Relaxed structures: Cmcm NiB(110) on Pnma YScO3(001)

4 cells of NiB(110) on 1 of YScO3(001), with [001] along [100]; the film is strained by +0.3% and −3.4% in the plane and +1.8% along its normal. The learned potential PET-MAD placed the film on the substrate, for up to three pairs of terminations. DFT then relaxed up to 6 Å on each side of the interface, with the rest of the substrate held and the rest of the film rigid, and the same atoms of each slab alone.

The strained slab of Cmcm NiB(110) alone (32 B and 32 Ni atoms), relaxed in r2SCAN+rVV10:
64
Lattice="5.7148 0 0 0 7.8883 0 0 0 23.04" pbc="T T F"
Ni 1.288 0.151 6.68
Ni 4.145 0.15 6.68
Ni 1.288 4.095 6.68
Ni 4.146 4.095 6.68
B 1.288 2.154 7.152
B 4.146 2.154 7.152
B 1.288 6.098 7.152
B 4.145 6.098 7.152
B 2.717 1.206 7.408
B 5.574 1.205 7.409
B 2.717 5.149 7.41
B 5.574 5.151 7.408
Ni 2.717 3.089 8.348
Ni 5.574 3.088 8.348
Ni 2.717 7.033 8.348
Ni 5.574 7.033 8.348
Ni 1.288 1.142 9.194
Ni 4.146 1.142 9.194
Ni 1.288 5.086 9.194
Ni 4.146 5.086 9.194
B 1.288 3.156 9.943
B 4.146 3.156 9.943
B 1.288 7.101 9.943
B 4.146 7.101 9.943
B 2.717 2.201 10.316
B 5.575 2.201 10.316
B 2.717 6.145 10.316
B 5.575 6.145 10.316
Ni 2.717 0.277 11.114
Ni 5.574 0.277 11.114
Ni 2.717 4.221 11.114
Ni 5.574 4.221 11.114
Ni 1.29 2.239 11.925
Ni 4.147 2.239 11.925
Ni 1.29 6.183 11.925
Ni 4.147 6.183 11.925
B 1.287 0.313 12.694
B 4.144 0.313 12.694
B 1.287 4.257 12.694
B 4.144 4.257 12.694
B 2.716 3.292 13.076
B 5.573 3.292 13.076
B 2.716 7.237 13.076
B 5.573 7.237 13.076
Ni 2.717 1.353 13.825
Ni 5.574 1.353 13.825
Ni 2.717 5.298 13.825
Ni 5.574 5.298 13.825
Ni 1.288 3.355 14.629
Ni 4.146 3.355 14.629
Ni 1.288 7.299 14.629
Ni 4.146 7.299 14.629
B 1.286 1.323 15.53
B 4.143 1.323 15.53
B 1.286 5.268 15.53
B 4.143 5.268 15.53
B 2.714 0.345 15.856
B 5.571 0.345 15.856
B 2.714 4.289 15.856
B 5.571 4.289 15.856
Ni 2.715 2.352 16.32
Ni 5.572 2.352 16.32
Ni 2.715 6.297 16.32
Ni 5.572 6.297 16.32
